Relaxed structures from a DFT study of interstitial H near the interface of Si3N4 on Si(001)

They can include metastable forms and reference structures, such as a clean host or a free molecule. Learned potentials proposed many of the starting structures, and made any amorphous part.

A periodic cell (H19N72Si163, charge -1), relaxed in r2SCAN:
254
Lattice="11.5491 0 0 0 11.5491 0 0.5542 0.4135 28.1478" pbc="T T T"
N 6.857 3.53 0.037
N 11.397 5.035 0.085
Si 6.533 8.929 0.084
N 6.54 10.623 0.124
H 0.179 5.956 0.351
N 4.033 3.937 0.473
N 4.144 0.19 0.573
Si 9.71 0.448 0.806
Si 9.926 4.562 0.981
Si 9.705 8.461 0.972
Si 2.468 3.478 1.17
Si 5.636 3.807 1.227
Si 2.745 7.715 1.338
Si 2.536 11.486 1.256
Si 5.634 11.405 1.42
Si 5.122 7.837 1.581
Si 9.968 2.365 2.223
Si 2.149 5.682 2.411
Si 9.773 6.387 2.386
Si 5.88 5.819 2.513
Si 9.635 10.197 2.494
Si 5.983 1.916 2.579
Si 2.175 9.596 2.601
Si 2.276 1.796 2.707
Si 5.714 9.678 2.946
Si 8.032 2.161 3.728
Si 0.188 6.045 3.722
Si 0.209 2.144 3.792
Si 7.869 6.046 3.774
Si 0.113 9.884 3.777
Si 3.976 5.761 3.909
Si 7.821 9.854 3.959
Si 4.147 1.93 4.07
Si 3.835 9.756 4.241
Si 0.183 4.102 5.119
Si 7.935 4.078 5.125
Si 0.166 7.925 5.149
Si 0.17 0.222 5.202
Si 7.903 0.272 5.237
Si 7.853 7.886 5.245
Si 4.074 3.919 5.324
Si 3.954 7.704 5.311
Si 4.03 0.129 5.517
Si 9.832 4.051 6.529
Si 9.818 0.185 6.613
Si 2.075 4.027 6.564
Si 6.037 4.021 6.584
Si 2.029 7.846 6.612
Si 5.928 7.841 6.602
Si 9.81 7.859 6.559
Si 2.025 0.205 6.693
Si 6.031 0.198 6.707
Si 9.818 2.15 7.934
Si 9.814 5.948 7.941
Si 6.001 2.148 8.007
Si 2.045 2.154 7.992
Si 2.058 5.931 7.958
Si 5.973 5.934 7.963
Si 2.071 9.766 7.975
Si 5.98 9.757 7.979
Si 9.808 9.769 7.957
Si 7.924 2.149 9.342
Si 4.016 2.155 9.299
Si 7.89 5.949 9.319
Si 11.716 5.931 9.339
Si 4.011 5.955 9.286
Si 7.889 9.741 9.347
Si 4.024 9.774 9.306
Si 11.696 2.15 9.359
Si 11.721 9.745 9.354
Si 4.021 0.184 10.598
Si 7.899 0.181 10.616
Si 11.721 0.173 10.632
Si 4.003 4.071 10.684
Si 7.888 4.071 10.727
Si 11.72 4.063 10.749
Si 4.018 7.845 10.699
Si 7.877 7.82 10.745
Si 11.73 7.816 10.748
Si 5.953 0.222 11.926
Si 2.109 0.202 11.96
Si 5.918 4.086 12.047
Si 9.805 11.668 11.975
Si 2.116 4.08 12.101
Si 9.803 4.075 12.1
Si 2.122 7.83 12.123
Si 5.92 7.828 12.102
Si 9.801 7.783 12.113
Si 5.884 2.126 13.315
Si 9.809 2.058 13.269
Si 2.078 9.854 13.333
Si 5.978 9.869 13.279
Si 2.148 2.101 13.355
Si 9.801 9.755 13.361
Si 2.144 5.931 13.605
Si 5.884 5.912 13.563
Si 9.807 5.919 13.601
Si 7.855 2.019 14.529
Si 11.729 2.022 14.595
Si 4.05 10.019 14.575
Si 7.864 9.736 14.678
Si 11.712 9.777 14.718
Si 4.028 2.192 14.792
Si 7.812 5.845 14.923
Si 11.766 5.925 14.992
Si 4.029 5.925 15.118
Si 7.85 11.718 15.923
Si 4.124 8.22 15.976
Si 11.642 11.724 16.022
Si 4.015 0.279 16.127
Si 7.87 3.74 16.078
Si 11.721 3.789 16.097
Si 7.771 7.865 16.149
Si 11.842 7.977 16.249
Si 4 3.803 16.574
H 9.612 9.788 17.131
Si 9.682 0.677 17.285
Si 9.801 3.151 17.282
Si 9.741 8.3 17.308
Si 2.36 8.678 17.396
Si 6.03 11.699 17.389
Si 1.992 11.786 17.399
Si 5.909 8.529 17.469
Si 6.176 3.217 17.643
Si 1.812 3.305 17.73
N 6.075 10.132 18.185
N 2.11 10.245 18.257
N 6.283 1.549 18.454
N 1.629 1.638 18.48
N 2.776 7.426 18.542
N 5.66 7.374 18.744
H 6.392 6.672 18.817
N 9.813 3.995 18.871
N 6.658 4.334 18.943
N 1.343 4.52 18.937
H 11.585 7.166 18.89
H 6.808 10.096 18.904
N 4.026 5.094 19.432
Si 4.183 6.828 19.407
N 11.126 9.887 19.44
Si 9.924 11.153 19.402
Si 1.356 7.322 19.529
Si 9.814 8.71 19.613
Si 8.234 4.063 19.67
Si 11.338 4.245 19.759
Si 1.241 10.145 19.788
Si 0.783 1.364 20.048
N 8.743 10.076 20.12
N 10.669 0.869 20.223
Si 6.423 1.683 20.215
Si 5.379 4.3 20.188
Si 2.478 4.887 20.261
H 10.049 1.649 20.409
N 1.631 8.724 20.535
N 7.834 2.613 20.607
N 5.115 2.705 20.698
N 0.51 2.921 20.656
N 1.748 6.325 20.808
N 1.59 11.531 20.801
H 4.013 10.283 20.851
N 9.283 7.753 20.976
H 6.124 8.664 21.029
N 8.401 5.041 21.085
N 4.159 7.168 21.18
N 10.957 5.062 21.268
N 5.997 0.558 21.498
Si 2.579 7.719 21.517
H 6.524 5.793 21.61
Si 8.345 9.211 21.599
N 5.786 5.103 21.664
Si 9.601 6.147 21.685
N 6.619 9.215 21.729
N 3.096 4.37 21.809
N 3.99 10.399 21.866
Si 11.255 3.481 22.045
Si 8.308 3.579 21.991
Si 4.892 1.792 22.155
Si 4.288 5.699 22.215
Si 2.655 11.474 22.223
Si 5.702 10.569 22.29
N 3.175 1.575 22.35
N 9.791 2.765 22.375
H 11.571 8.759 22.485
Si 2.509 3.103 22.835
H 11.02 11.554 22.801
N 11.282 7.942 23.014
N 2.395 8.069 23.096
N 0.825 3.034 23.216
N 8.962 9.532 23.225
N 9.285 6.403 23.416
N 7.996 3.793 23.7
N 5.44 2.025 23.814
Si 9.807 8.073 23.831
N 2.094 10.841 23.79
N 10.889 11.51 23.811
N 8.225 0.936 23.856
Si 9.112 2.401 23.901
N 4.218 5.936 23.916
Si 1.085 7.42 23.908
N 6.06 10.822 23.993
N 1.353 5.78 24.09
H 4.451 7.937 24.155
Si 9.225 11.069 24.185
Si 2.656 9.245 24.29
Si 6.59 0.876 24.448
N 3.083 3.521 24.373
H 0.597 5.273 24.546
Si 8.387 5.311 24.479
N 4.312 8.836 24.605
Si 2.823 5.196 24.748
Si 11.992 2.74 24.845
Si 0.8 11.537 24.774
N 7.04 6.285 24.874
Si 5.495 5.622 25.021
N 10.284 2.503 25.066
Si 4.462 2.781 25.076
N 1.359 8.451 25.271
Si 5.559 9.759 25.27
N 1.3 1.48 25.533
N 10.079 8.393 25.55
N 5.236 4.122 25.794
N 11.945 4.079 25.907
N 8.801 10.825 25.858
N 9.108 4.867 26.009
N 11.887 10.714 26.145
N 6.572 0.997 26.189
N 3.922 1.714 26.317
Si 10.304 3.71 26.252
N 6.973 8.825 26.264
Si 11.645 9.037 26.253
Si 6.768 7.067 26.436
Si 8.796 9.213 26.363
N 2.813 5.327 26.484
N 4.732 10.562 26.495
N 5.201 6.496 26.559
H 3.381 8.136 26.55
Si 5.029 0.607 27.003
Si 2.306 1.707 26.955
H 4.078 9.989 27.014
Si 7.993 11.922 27.041
Si 4.439 5.054 27.079
Si 1.417 4.568 27.169
H 3.165 8.261 27.259
H 10.254 3.236 27.631
Si 8.583 5.076 27.684
N 7.794 6.575 27.676
Si 11.993 11.067 27.828
N 9.029 1.312 27.906
N 2.058 3.175 27.943
N 11.576 9.246 28.015
N 2.029 11.874 28.003
H 7.744 2.973 28.132
H 8.37 7.307 28.081
N 8.822 8.99 28.074

A periodic cell (H19N72Si163, net moment 1 μB), relaxed in r2SCAN:
254
Lattice="11.5491 0 0 0 11.5491 0 0.5542 0.4135 28.1478" pbc="T T T"
N 6.874 3.531 0.034
Si 6.539 8.97 -0.001
N 11.43 4.986 0.107
N 6.602 10.664 0.14
H 0.082 5.976 0.196
N 4.041 3.904 0.468
N 4.167 0.23 0.569
Si 9.747 0.439 0.773
Si 9.936 4.536 0.965
Si 9.7 8.471 0.958
Si 2.484 3.42 1.127
Si 5.645 3.794 1.208
Si 2.558 11.493 1.212
Si 2.809 7.707 1.308
Si 5.655 11.419 1.405
Si 5.205 7.839 1.516
Si 9.971 2.347 2.225
Si 2.127 5.647 2.335
Si 9.768 6.381 2.374
Si 5.881 5.815 2.492
Si 9.635 10.188 2.499
Si 5.997 1.917 2.58
Si 2.166 9.615 2.57
Si 2.267 1.778 2.701
Si 5.714 9.67 2.918
Si 8.038 2.154 3.729
Si 0.187 6.041 3.69
Si 0.208 2.135 3.789
Si 7.87 6.043 3.761
Si 0.103 9.874 3.764
Si 3.967 5.765 3.879
Si 7.815 9.85 3.952
Si 4.145 1.924 4.05
Si 3.839 9.73 4.213
Si 0.181 4.103 5.113
Si 7.927 4.075 5.117
Si 0.167 7.915 5.142
Si 0.164 0.214 5.199
Si 7.891 0.266 5.233
Si 7.852 7.88 5.238
Si 4.045 3.922 5.299
Si 3.954 7.691 5.315
Si 4.004 0.114 5.492
Si 9.827 4.054 6.518
Si 9.807 0.174 6.604
Si 2.064 4.027 6.564
Si 6.019 4.024 6.561
Si 2.022 7.845 6.609
Si 5.931 7.835 6.599
Si 9.807 7.856 6.551
Si 2.013 0.198 6.689
Si 6.009 0.182 6.687
Si 9.809 2.146 7.921
Si 9.81 5.946 7.938
Si 2.037 2.149 7.988
Si 5.974 2.141 7.984
Si 2.054 5.93 7.959
Si 5.965 5.926 7.959
Si 2.068 9.765 7.976
Si 5.971 9.752 7.977
Si 9.805 9.765 7.955
Si 7.906 2.146 9.321
Si 4.006 2.152 9.298
Si 7.885 5.947 9.313
Si 11.71 5.934 9.337
Si 4.007 5.957 9.286
Si 7.883 9.737 9.343
Si 4.018 9.771 9.307
Si 11.684 2.149 9.352
Si 11.714 9.743 9.354
Si 4.014 0.182 10.597
Si 7.888 0.18 10.61
Si 11.716 0.174 10.63
Si 3.995 4.069 10.681
Si 7.876 4.063 10.717
Si 11.714 4.061 10.742
Si 4.013 7.845 10.7
Si 7.87 7.818 10.741
Si 11.727 7.818 10.749
Si 5.945 0.22 11.929
Si 2.103 0.203 11.963
Si 5.911 4.087 12.045
Si 9.798 11.671 11.973
Si 2.109 4.082 12.098
Si 9.795 4.074 12.092
Si 2.118 7.831 12.125
Si 5.915 7.827 12.102
Si 9.795 7.784 12.11
Si 5.877 2.127 13.314
Si 9.807 2.062 13.269
Si 2.071 9.854 13.336
Si 5.972 9.865 13.283
Si 2.145 2.105 13.353
Si 9.796 9.757 13.36
Si 2.14 5.933 13.605
Si 5.879 5.914 13.563
Si 9.8 5.921 13.595
Si 7.85 2.024 14.529
Si 11.73 2.03 14.6
Si 4.043 10.016 14.585
Si 7.859 9.734 14.684
Si 11.708 9.774 14.724
Si 4.022 2.201 14.797
Si 7.808 5.849 14.924
Si 11.761 5.928 14.989
Si 4.026 5.929 15.122
Si 7.854 11.72 15.918
Si 4.119 8.218 15.993
Si 11.638 11.729 16.02
Si 4.013 0.284 16.125
Si 7.871 3.745 16.077
Si 11.723 3.802 16.102
Si 7.774 7.866 16.159
Si 11.844 7.974 16.257
Si 3.999 3.82 16.58
H 9.618 9.782 17.123
Si 9.682 0.678 17.289
Si 9.801 3.16 17.286
Si 9.747 8.296 17.321
Si 2.358 8.678 17.421
Si 6.032 11.709 17.389
Si 1.991 11.797 17.403
Si 5.908 8.533 17.485
Si 6.177 3.227 17.648
Si 1.815 3.339 17.747
N 6.078 10.143 18.178
N 2.102 10.253 18.253
N 6.288 1.559 18.445
N 1.628 1.664 18.462
N 2.771 7.462 18.592
H 6.384 6.692 18.847
N 5.656 7.398 18.77
N 9.811 4.009 18.867
N 6.653 4.345 18.941
H 6.787 10.107 18.923
N 1.347 4.557 18.953
H 11.61 7.227 18.969
N 11.139 9.887 19.446
Si 9.933 11.149 19.408
N 4.021 5.126 19.453
Si 4.18 6.861 19.456
Si 1.377 7.374 19.625
Si 9.832 8.711 19.626
Si 8.231 4.076 19.67
Si 11.339 4.263 19.761
Si 1.253 10.164 19.807
Si 0.788 1.379 20.038
N 8.753 10.075 20.124
N 10.671 0.884 20.199
Si 6.425 1.69 20.215
Si 5.369 4.308 20.191
Si 2.474 4.925 20.296
H 10.046 1.663 20.378
N 7.833 2.624 20.603
N 0.508 2.933 20.645
N 1.666 8.776 20.606
N 5.109 2.704 20.685
H 4.038 10.348 20.834
N 1.601 11.562 20.771
N 1.776 6.367 20.885
N 9.297 7.755 20.982
N 8.404 5.051 21.083
H 6.123 8.645 21.054
N 4.176 7.188 21.229
N 10.963 5.071 21.27
N 5.999 0.558 21.486
H 6.522 5.797 21.606
Si 2.619 7.797 21.636
Si 8.35 9.209 21.604
N 5.792 5.099 21.666
Si 9.608 6.151 21.684
N 6.625 9.216 21.732
N 3.105 4.357 21.817
N 3.994 10.4 21.854
Si 11.258 3.481 22.041
Si 8.306 3.59 21.99
Si 4.878 1.782 22.139
Si 4.293 5.694 22.227
Si 2.626 11.444 22.235
N 3.172 1.558 22.35
Si 5.699 10.569 22.285
N 9.79 2.776 22.37
H 11.622 8.792 22.541
Si 2.511 3.083 22.835
H 11.006 11.563 22.794
N 11.323 7.965 23.049
N 0.823 3.012 23.211
N 2.451 8.137 23.223
N 8.969 9.527 23.23
N 9.295 6.41 23.414
N 8 3.803 23.703
N 2.004 10.809 23.716
N 8.224 0.942 23.841
N 5.446 2.025 23.798
Si 9.833 8.073 23.83
N 10.86 11.544 23.803
Si 9.114 2.404 23.892
N 4.23 5.897 23.923
Si 1.131 7.417 23.942
N 1.385 5.753 24.026
H 4.581 8.071 23.977
N 6.083 10.822 23.99
Si 9.22 11.075 24.166
Si 6.597 0.883 24.43
N 3.073 3.492 24.385
H 0.604 5.244 24.419
Si 8.395 5.322 24.471
Si 2.693 9.284 24.608
Si 2.825 5.178 24.732
N 4.399 8.774 24.676
Si 0.787 11.494 24.738
Si 11.989 2.709 24.836
N 7.044 6.284 24.89
Si 5.496 5.619 25.027
N 10.275 2.506 25.071
Si 4.468 2.766 25.058
Si 5.62 9.743 25.271
N 1.333 8.261 25.407
N 1.275 1.441 25.539
N 10.063 8.364 25.56
N 5.241 4.105 25.796
N 8.807 10.834 25.85
N 11.959 4.061 25.893
H 2.757 10.1 25.856
N 9.124 4.888 26.008
N 11.844 10.661 26.117
N 6.611 1.033 26.182
Si 10.316 3.726 26.234
N 3.936 1.657 26.283
N 7.022 8.819 26.278
Si 11.635 8.972 26.264
Si 8.82 9.218 26.349
Si 6.777 7.058 26.446
N 2.821 5.311 26.482
N 5.211 6.482 26.595
N 4.93 10.503 26.616
H 3.982 10.142 26.735
Si 2.315 1.667 26.911
Si 8.028 0.398 27.014
Si 5.083 0.603 26.986
Si 1.432 4.541 27.144
Si 4.446 5.031 27.067
H 10.254 3.277 27.63
Si 8.592 5.085 27.672
N 7.797 6.58 27.704
Si 12.005 11.03 27.783
N 9.067 1.331 27.898
N 2.076 3.142 27.921
H 2.966 8.303 28.033
N 11.594 9.227 28.04
N 2.037 11.849 27.988
H 7.754 2.975 28.106
H 8.395 7.319 28.065
N 8.834 9.009 28.069

A periodic cell (H19N72Si163, net moment 1 μB), relaxed in r2SCAN:
254
Lattice="11.5491 0 0 0 11.5491 0 0.5542 0.4135 28.1478" pbc="T T T"
N 6.855 3.533 0.015
N 11.4 4.987 0.069
Si 6.521 8.974 0.117
N 6.532 10.665 0.132
H 0.119 5.94 0.281
N 4.035 3.941 0.456
N 4.139 0.226 0.576
Si 9.727 0.455 0.783
Si 9.926 4.532 0.982
Si 2.478 3.451 1.14
Si 9.65 8.469 1.058
Si 5.641 3.805 1.213
Si 2.532 11.504 1.246
Si 2.785 7.723 1.352
Si 5.623 11.436 1.435
Si 5.171 7.825 1.568
Si 9.97 2.356 2.224
Si 2.109 5.653 2.351
Si 9.753 6.367 2.386
Si 5.876 5.803 2.519
Si 9.617 10.234 2.515
Si 5.981 1.932 2.588
Si 2.142 9.635 2.595
Si 2.252 1.799 2.701
Si 5.701 9.684 2.938
Si 8.029 2.158 3.727
Si 0.17 6.047 3.712
Si 0.194 2.145 3.799
Si 7.861 6.039 3.783
Si 0.084 9.883 3.788
Si 3.951 5.765 3.893
Si 7.806 9.861 3.97
Si 4.127 1.932 4.056
Si 3.825 9.727 4.231
Si 0.172 4.103 5.122
Si 7.919 4.07 5.128
Si 0.154 0.224 5.21
Si 7.875 0.277 5.242
Si 0.156 7.919 5.154
Si 7.844 7.885 5.244
Si 4.03 3.922 5.31
Si 3.935 7.692 5.329
Si 3.991 0.122 5.495
Si 9.818 4.052 6.526
Si 9.795 0.178 6.609
Si 2.05 4.025 6.577
Si 6.006 4.024 6.567
Si 2.008 7.838 6.625
Si 5.92 7.833 6.603
Si 9.797 7.854 6.561
Si 2.003 0.196 6.698
Si 5.993 0.187 6.694
Si 9.803 2.145 7.924
Si 9.801 5.943 7.94
Si 2.032 2.146 7.995
Si 5.962 2.144 7.989
Si 2.044 5.925 7.97
Si 5.957 5.925 7.962
Si 2.056 9.761 7.98
Si 5.957 9.752 7.974
Si 9.792 9.766 7.951
Si 3.998 2.146 9.307
Si 7.9 2.144 9.32
Si 4 5.948 9.292
Si 7.876 5.941 9.314
Si 11.698 5.927 9.342
Si 7.869 9.733 9.338
Si 4.007 9.765 9.31
Si 11.678 2.142 9.357
Si 11.701 9.741 9.352
Si 4.009 0.174 10.603
Si 7.88 0.175 10.603
Si 11.706 0.166 10.634
Si 3.991 4.062 10.689
Si 7.872 4.058 10.718
Si 11.707 4.054 10.746
Si 4.004 7.838 10.703
Si 7.857 7.814 10.739
Si 11.714 7.815 10.746
Si 5.944 0.211 11.925
Si 2.096 0.193 11.964
Si 5.91 4.076 12.044
Si 9.785 11.662 11.968
Si 2.102 4.074 12.098
Si 9.788 4.064 12.091
Si 2.105 7.824 12.117
Si 5.908 7.818 12.1
Si 9.782 7.777 12.101
Si 9.798 2.05 13.264
Si 5.877 2.117 13.311
Si 2.069 9.842 13.334
Si 5.973 9.855 13.276
Si 2.139 2.095 13.353
Si 9.783 9.746 13.353
Si 2.129 5.93 13.596
Si 5.874 5.903 13.557
Si 9.792 5.915 13.586
Si 7.849 2.012 14.528
Si 11.719 2.01 14.591
Si 4.046 10.005 14.574
Si 7.854 9.724 14.684
Si 11.699 9.767 14.711
Si 4.021 2.183 14.788
Si 7.803 5.84 14.919
Si 11.749 5.921 14.98
Si 4.017 5.92 15.11
Si 7.844 11.71 15.92
Si 4.125 8.204 15.98
Si 11.636 11.708 16.018
Si 4.01 0.269 16.118
Si 7.869 3.74 16.071
Si 11.712 3.788 16.081
Si 7.756 7.853 16.16
Si 11.829 7.967 16.244
Si 3.999 3.807 16.553
H 9.585 9.777 17.186
Si 9.675 0.673 17.277
Si 9.8 3.143 17.272
Si 9.729 8.284 17.311
Si 2.352 8.67 17.38
Si 6.022 11.699 17.376
Si 1.996 11.769 17.38
Si 5.902 8.533 17.483
Si 6.169 3.229 17.622
Si 1.815 3.311 17.69
N 6.076 10.14 18.193
N 2.125 10.23 18.266
N 6.273 1.555 18.445
N 1.634 1.64 18.45
N 2.765 7.445 18.568
H 6.371 6.691 18.848
N 5.66 7.419 18.813
N 9.818 3.991 18.871
N 6.666 4.341 18.939
N 1.349 4.516 18.922
H 11.567 7.189 18.894
H 6.848 10.108 18.871
N 4.03 5.125 19.443
Si 4.169 6.859 19.43
N 11.148 9.878 19.434
Si 9.939 11.141 19.381
Si 1.342 7.327 19.524
Si 9.852 8.693 19.616
Si 8.241 4.06 19.659
Si 11.343 4.243 19.746
Si 1.255 10.121 19.778
Si 0.783 1.376 19.986
N 8.781 10.055 20.142
N 10.688 0.853 20.213
Si 6.425 1.695 20.181
Si 5.396 4.332 20.176
Si 2.48 4.875 20.241
H 10.062 1.632 20.389
N 7.843 2.601 20.605
N 0.523 2.916 20.638
N 1.609 8.712 20.597
N 5.147 2.734 20.705
N 1.685 6.286 20.796
N 1.618 11.545 20.75
H 6.244 8.819 20.893
N 9.388 7.759 21.035
N 8.403 5.036 21.086
N 4.085 7.19 21.218
N 10.959 5.039 21.277
H 3.917 9.752 21.265
N 5.945 0.545 21.469
N 5.794 5.147 21.648
H 6.541 5.828 21.607
Si 2.466 7.614 21.571
Si 8.419 9.211 21.628
Si 9.61 6.124 21.689
N 6.673 9.23 21.724
N 3.112 4.384 21.8
Si 11.265 3.454 22.031
Si 8.325 3.568 21.984
Si 4.923 1.829 22.149
N 3.985 10.317 22.116
Si 4.299 5.718 22.214
Si 2.602 11.599 22.157
N 3.211 1.618 22.305
Si 5.829 10.599 22.317
N 9.803 2.742 22.37
H 11.635 8.703 22.542
Si 2.518 3.127 22.816
H 11.033 11.533 22.833
N 0.843 2.995 23.198
N 2.431 8.099 23.168
N 8.974 9.524 23.272
N 9.34 6.417 23.423
N 11.414 8.153 23.359
Si 3.224 9.512 23.584
N 8.026 3.8 23.7
N 2.137 10.878 23.697
N 5.465 2.027 23.81
N 10.916 11.484 23.845
N 8.249 0.934 23.866
Si 9.134 2.403 23.901
N 4.25 5.923 23.922
Si 9.828 8.083 23.912
N 1.466 5.774 23.968
N 6.115 10.835 24.016
Si 1.194 7.438 24.114
Si 9.249 11.065 24.218
H 0.674 5.262 24.348
N 3.1 3.487 24.366
Si 6.623 0.9 24.466
Si 8.435 5.316 24.483
H 4.332 7.846 24.604
N 4.456 8.851 24.55
Si 2.863 5.158 24.725
Si 12.008 2.681 24.828
Si 0.84 11.432 24.776
N 7.077 6.276 24.89
Si 5.532 5.61 25.011
N 10.301 2.488 25.07
Si 4.482 2.767 25.077
Si 5.658 9.762 25.315
N 1.286 1.398 25.536
N 9.992 8.36 25.641
N 5.243 4.12 25.794
N 11.994 4.058 25.848
N 1.173 7.834 25.768
N 8.818 10.844 25.896
N 9.149 4.867 26.012
N 12.025 10.505 26.116
N 6.586 1.018 26.199
Si 10.353 3.715 26.238
N 3.93 1.685 26.295
N 6.979 8.836 26.281
Si 6.787 7.067 26.441
H 1.831 7.353 26.372
Si 11.556 8.884 26.398
Si 8.767 9.237 26.419
N 2.818 5.344 26.468
N 5.198 6.521 26.537
N 4.793 10.555 26.521
H 3.94 10.092 26.809
Si 2.313 1.671 26.937
Si 5.05 0.611 27.015
Si 8.006 0.409 27.061
Si 1.426 4.54 27.137
Si 4.449 5.064 27.067
H 10.343 3.249 27.622
Si 8.598 5.072 27.681
N 7.807 6.575 27.678
Si 12.003 11.02 27.793
N 9.037 1.357 27.91
N 2.081 3.153 27.904
N 2.038 11.842 27.987
H 7.756 2.98 28.129
H 8.354 7.309 28.117
H 2.97 8.342 28.065
N 8.787 9.016 28.129
N 11.524 9.241 28.104
